Relaxed structures: P63/mmc Zr3Al3C5(0001) on F-43m BAs(111)A

4 cells of Zr3Al3C5(0001) on 4 of BAs(111)A, with [2-1-10] along [10-1]; the film is strained by +1.1% and +1.1% in the plane and −0.5% along its normal. The learned potential PET-MAD placed the film on the substrate, for up to three pairs of terminations. DFT then relaxed up to 6 Å on each side of the interface, with the rest of the substrate held and the rest of the film rigid, and the same atoms of each slab alone.

The interface (12 Al, 32 As, 32 B, 20 C and 12 Zr atoms), relaxed in r2SCAN+rVV10:
108
Lattice="6.7606 0 0 3.3803 5.8548 0 0 0 48" pbc="T T F"
B 6.76 1.955 6.574
As 3.384 3.907 7.042
As 1.657 1.001 7.328
As 5.11 0.999 7.323
As 6.763 3.866 7.33
B 3.383 2.045 7.924
B 4.994 4.835 7.925
B 8.534 4.835 7.924
B 6.766 1.957 8.327
As 3.384 1.963 10.056
As 5.066 4.878 10.057
As 8.46 4.877 10.056
As 6.762 1.953 10.266
B 3.382 0.001 10.758
B 1.716 2.942 10.803
B 5.048 2.944 10.804
B 3.382 5.826 10.804
As 0 0 12.861
As 3.38 0 12.861
As 1.69 2.927 12.861
As 5.07 2.927 12.861
B 1.69 0.976 13.551
B 5.07 0.976 13.551
B 3.38 3.903 13.551
B 6.761 3.903 13.551
As 1.69 0.976 15.621
As 5.07 0.976 15.621
As 3.38 3.903 15.621
As 6.761 3.903 15.621
B 3.38 1.952 16.311
B 6.761 1.952 16.311
B 5.07 4.879 16.311
B 8.451 4.879 16.311
As 3.38 1.952 18.381
As 6.761 1.952 18.381
As 5.07 4.879 18.381
As 8.451 4.879 18.381
B 0 0 19.071
B 3.38 0 19.071
B 1.69 2.927 19.071
B 5.07 2.927 19.071
As 0 0 21.141
As 3.38 0 21.141
As 1.69 2.927 21.141
As 5.07 2.927 21.141
B 1.69 0.976 21.831
B 5.07 0.976 21.831
B 3.38 3.903 21.831
B 6.761 3.903 21.831
As 1.696 0.976 23.905
As 5.07 0.977 23.904
As 3.384 3.898 23.903
As 6.766 3.904 23.892
B 6.763 1.948 24.595
B 3.384 1.95 24.589
B 5.071 4.878 24.595
B 8.46 4.881 24.599
As 3.382 1.947 26.666
As 6.765 2.031 26.655
As 5.149 4.831 26.651
As 8.416 4.852 26.664
B 3.388 0.018 27.366
B 1.713 2.915 27.366
B 5.052 2.908 27.367
Al 5.083 2.921 29.483
Al 8.447 2.923 29.48
Al 6.766 5.836 29.479
Al 3.383 5.844 29.558
C 1.671 0.952 30.299
C 5.098 0.953 30.298
C 3.385 3.918 30.299
C 6.768 3.894 30.352
Zr 3.385 1.939 31.751
Zr 6.768 1.95 31.771
Zr 5.087 4.86 31.77
Zr 8.446 4.859 31.77
C 1.705 2.909 33.063
C 5.07 2.909 33.062
C 3.388 5.842 33.091
C 6.768 5.85 33.064
Zr 1.697 0.96 34.423
Zr 5.081 0.96 34.425
Zr 3.389 3.891 34.426
Zr 6.771 3.889 34.44
C 3.39 1.936 35.824
C 6.771 1.936 35.824
C 5.08 4.864 35.824
C 8.461 4.864 35.824
Zr 1.7 2.912 37.068
Zr 5.08 2.912 37.068
Zr 3.39 5.839 37.068
Zr 6.771 5.839 37.068
C 1.701 0.962 38.487
C 5.082 0.962 38.487
C 3.392 3.889 38.487
C 6.772 3.889 38.487
Al 3.392 1.937 39.36
Al 6.772 1.937 39.36
Al 5.082 4.864 39.36
Al 8.463 4.864 39.36
C 3.387 1.933 41.326
C 6.767 1.933 41.326
C 5.077 4.861 41.326
C 8.457 4.861 41.326
Al 1.697 0.958 41.513
Al 5.077 0.958 41.513
Al 3.387 3.886 41.513
Al 6.767 3.886 41.513

The strained slab of P63/mmc Zr3Al3C5(0001) alone (12 Al, 20 C and 12 Zr atoms), relaxed in r2SCAN+rVV10:
44
Lattice="6.7606 0 0 3.3803 5.8548 0 0 0 25.6" pbc="T T F"
Al 1.816 2.85 6.847
Al 5.196 2.85 6.847
Al 3.506 5.778 6.847
Al 6.886 5.778 6.847
C 1.816 0.899 7.335
C 5.196 0.899 7.335
C 3.506 3.826 7.335
C 6.887 3.826 7.335
Zr 3.505 1.874 9.074
Zr 6.885 1.874 9.074
Zr 5.195 4.801 9.074
Zr 8.576 4.801 9.074
C 1.816 2.85 10.267
C 5.196 2.85 10.267
C 3.506 5.778 10.267
C 6.886 5.778 10.267
Zr 1.816 0.899 11.663
Zr 5.196 0.899 11.663
Zr 3.506 3.826 11.663
Zr 6.886 3.826 11.663
C 3.506 1.874 13.044
C 6.886 1.874 13.044
C 5.196 4.801 13.044
C 8.576 4.801 13.044
Zr 1.815 2.85 14.288
Zr 5.196 2.85 14.288
Zr 3.506 5.777 14.288
Zr 6.886 5.777 14.288
C 1.817 0.899 15.708
C 5.197 0.899 15.708
C 3.507 3.827 15.708
C 6.887 3.827 15.708
Al 3.507 1.875 16.581
Al 6.888 1.875 16.581
Al 5.197 4.802 16.581
Al 8.578 4.802 16.581
C 3.502 1.871 18.546
C 6.882 1.871 18.546
C 5.192 4.799 18.546
C 8.573 4.799 18.546
Al 1.812 0.896 18.733
Al 5.192 0.896 18.733
Al 3.502 3.824 18.733
Al 6.882 3.824 18.733

The interface (12 Al, 32 As, 32 B, 20 C and 12 Zr atoms), relaxed in r2SCAN+rVV10:
108
Lattice="6.7606 0 0 3.3803 5.8548 0 0 0 48" pbc="T T F"
B 6.76 1.955 6.859
As 3.384 3.907 7.328
As 1.657 1.001 7.613
As 5.11 0.999 7.608
As 6.763 3.866 7.615
B 3.383 2.045 8.21
B 4.994 4.835 8.21
B 8.534 4.835 8.209
B 6.766 1.957 8.613
As 3.384 1.963 10.341
As 5.066 4.878 10.342
As 8.46 4.877 10.341
As 6.762 1.953 10.551
B 3.382 0.001 11.043
B 1.716 2.942 11.089
B 5.048 2.944 11.089
B 3.382 5.826 11.089
As 0 0 13.146
As 3.38 0 13.146
As 1.69 2.927 13.146
As 5.07 2.927 13.146
B 1.69 0.976 13.836
B 5.07 0.976 13.836
B 3.38 3.903 13.836
B 6.761 3.903 13.836
As 1.69 0.976 15.906
As 5.07 0.976 15.906
As 3.38 3.903 15.906
As 6.761 3.903 15.906
B 3.38 1.952 16.596
B 6.761 1.952 16.596
B 5.07 4.879 16.596
B 8.451 4.879 16.596
As 3.38 1.952 18.666
As 6.761 1.952 18.666
As 5.07 4.879 18.666
As 8.451 4.879 18.666
B 0 0 19.356
B 3.38 0 19.356
B 1.69 2.927 19.356
B 5.07 2.927 19.356
As 0 0 21.426
As 3.38 0 21.426
As 1.69 2.927 21.426
As 5.07 2.927 21.426
B 1.69 0.976 22.116
B 5.07 0.976 22.116
B 3.38 3.903 22.116
B 6.761 3.903 22.116
As 1.691 0.976 24.194
As 5.067 0.977 24.192
As 3.38 3.9 24.192
As 6.76 3.903 24.158
B 3.379 1.951 24.895
B 6.759 1.97 24.876
B 5.086 4.869 24.876
B 8.435 4.87 24.875
As 6.755 1.971 26.917
As 5.084 4.865 26.917
As 8.448 4.878 26.917
As 3.38 1.951 26.967
B 3.379 0.021 27.84
B 1.708 2.916 27.839
B 5.056 2.92 27.832
C 1.69 2.928 29.48
C 5.073 2.929 29.48
C 6.761 5.854 29.48
Al 6.76 1.884 29.566
Al 5.012 4.912 29.568
Al 8.509 4.912 29.58
C 0.001 0 29.677
Al 3.383 1.952 29.825
Al 5.123 2.957 31.526
Al 8.401 2.954 31.528
Al 6.76 5.798 31.528
Al 0.003 0.002 31.598
C 3.382 1.952 32.063
C 6.761 1.974 32.242
C 5.091 4.867 32.241
C 8.431 4.867 32.234
Zr 1.688 0.974 33.793
Zr 5.075 0.975 33.791
Zr 3.382 3.907 33.791
Zr 6.762 3.904 33.819
C 0.001 0 35.019
C 3.381 0 35.019
C 1.691 2.928 35.019
C 5.072 2.928 35.019
Zr 3.381 1.952 36.397
Zr 6.762 1.952 36.397
Zr 5.072 4.879 36.397
Zr 8.452 4.879 36.397
C 1.69 0.975 37.789
C 5.07 0.975 37.789
C 3.38 3.902 37.789
C 6.761 3.902 37.789
Zr 0 0 38.984
Zr 3.38 0 38.984
Zr 1.69 2.928 38.984
Zr 5.07 2.928 38.984
C 3.383 1.952 40.768
C 6.763 1.952 40.768
C 5.073 4.879 40.768
C 8.453 4.879 40.768
Al 1.692 0.978 41.187
Al 5.072 0.978 41.187
Al 3.382 3.905 41.187
Al 6.762 3.905 41.187

The strained slab of P63/mmc Zr3Al3C5(0001) alone (12 Al, 20 C and 12 Zr atoms), relaxed in r2SCAN+rVV10:
44
Lattice="6.7606 0 0 3.3803 5.8548 0 0 0 25.6" pbc="T T F"
Al 3.376 1.948 6.848
Al 6.756 1.948 6.848
Al 5.066 4.875 6.848
Al 8.446 4.875 6.848
C 5.063 2.922 7.032
C 8.443 2.922 7.032
C 6.753 5.85 7.032
C 10.134 5.849 7.032
Al 5.064 2.923 8.997
Al 8.445 2.923 8.997
Al 6.755 5.851 8.997
Al 10.135 5.851 8.997
C 3.375 1.948 9.876
C 6.755 1.948 9.876
C 5.065 4.875 9.876
C 8.445 4.875 9.876
Zr 1.684 0.971 11.289
Zr 5.064 0.971 11.289
Zr 3.374 3.899 11.289
Zr 6.754 3.899 11.289
C 5.065 2.924 12.592
C 8.445 2.924 12.592
C 6.755 5.851 12.592
C 10.136 5.851 12.592
Zr 3.375 1.948 13.97
Zr 6.755 1.948 13.97
Zr 5.065 4.875 13.97
Zr 8.445 4.875 13.97
C 1.684 0.971 15.363
C 5.064 0.971 15.363
C 3.374 3.898 15.363
C 6.754 3.898 15.363
Zr 5.064 2.924 16.557
Zr 8.444 2.924 16.557
Zr 6.754 5.851 16.557
Zr 10.134 5.851 16.557
C 3.376 1.948 18.342
C 6.757 1.948 18.342
C 5.066 4.875 18.342
C 8.447 4.875 18.342
Al 1.685 0.974 18.76
Al 5.066 0.974 18.76
Al 3.375 3.901 18.76
Al 6.756 3.901 18.76

The interface (12 Al, 32 As, 32 B, 20 C and 12 Zr atoms), relaxed in r2SCAN+rVV10:
108
Lattice="6.7606 0 0 3.3803 5.8548 0 0 0 50.4" pbc="T T F"
As 1.729 0.989 7.201
As 5.045 1.001 7.201
As 3.383 3.866 7.202
B 3.382 1.95 8.191
B 6.767 1.071 8.372
B 4.311 5.318 8.375
B 9.213 5.317 8.373
As 3.379 1.951 10.234
As 6.762 1.909 10.261
As 5.034 4.903 10.261
As 8.489 4.901 10.261
B 3.38 0.003 10.919
B 1.695 2.923 10.92
B 5.065 2.924 10.919
B 0 0 11.074
As 0 0 13.035
As 3.38 0 13.035
As 1.69 2.927 13.035
As 5.07 2.927 13.035
B 1.69 0.976 13.725
B 5.07 0.976 13.725
B 3.38 3.903 13.725
B 6.761 3.903 13.725
As 1.69 0.976 15.795
As 5.07 0.976 15.795
As 3.38 3.903 15.795
As 6.761 3.903 15.795
B 3.38 1.952 16.485
B 6.761 1.952 16.485
B 5.07 4.879 16.485
B 8.451 4.879 16.485
As 3.38 1.952 18.555
As 6.761 1.952 18.555
As 5.07 4.879 18.555
As 8.451 4.879 18.555
B 0 0 19.245
B 3.38 0 19.245
B 1.69 2.927 19.245
B 5.07 2.927 19.245
As 0 0 21.315
As 3.38 0 21.315
As 1.69 2.927 21.315
As 5.07 2.927 21.315
B 1.69 0.976 22.005
B 5.07 0.976 22.005
B 3.38 3.903 22.005
B 6.761 3.903 22.005
As 1.69 0.975 24.083
As 5.07 0.975 24.083
As 3.38 3.902 24.083
As 6.76 3.902 24.073
B 6.76 1.952 24.743
B 5.072 4.877 24.742
B 8.449 4.877 24.743
B 3.38 1.951 24.762
As 5.067 4.879 26.849
As 8.454 4.879 26.85
As 6.76 1.945 26.851
As 3.379 1.951 26.978
B 5.083 2.933 27.302
B 8.437 2.933 27.306
B 6.761 5.84 27.302
B 3.381 5.852 27.495
As 3.386 5.843 29.53
Al 1.637 0.926 31.2
Al 5.132 0.927 31.198
Al 3.386 3.953 31.198
Al 6.765 3.885 31.29
C 5.076 2.911 31.85
C 1.697 2.91 31.853
C 6.766 5.839 31.852
C 3.387 5.838 32.248
Zr 3.381 1.932 33.462
Zr 6.762 1.902 33.516
Zr 5.046 4.875 33.515
Zr 8.477 4.874 33.516
C 1.71 0.967 34.76
C 5.055 0.967 34.759
C 3.383 3.864 34.759
C 6.765 3.885 34.772
Zr 1.696 2.908 36.136
Zr 5.071 2.907 36.137
Zr 6.764 5.839 36.136
Zr 3.385 5.837 36.162
C 3.381 1.931 37.529
C 6.761 1.931 37.529
C 5.071 4.859 37.529
C 8.451 4.859 37.529
Zr 1.691 0.956 38.773
Zr 5.071 0.956 38.773
Zr 3.381 3.883 38.773
Zr 6.761 3.883 38.773
C 1.692 2.906 40.192
C 5.072 2.906 40.192
C 3.382 5.833 40.192
C 6.763 5.833 40.192
Al 3.383 1.931 41.065
Al 6.763 1.931 41.065
Al 5.073 4.858 41.065
Al 8.453 4.858 41.065
C 3.377 1.934 43.031
C 6.758 1.934 43.031
C 5.068 4.862 43.031
C 8.448 4.862 43.031
Al 1.687 2.909 43.218
Al 5.067 2.909 43.218
Al 3.377 5.837 43.218
Al 6.758 5.837 43.218
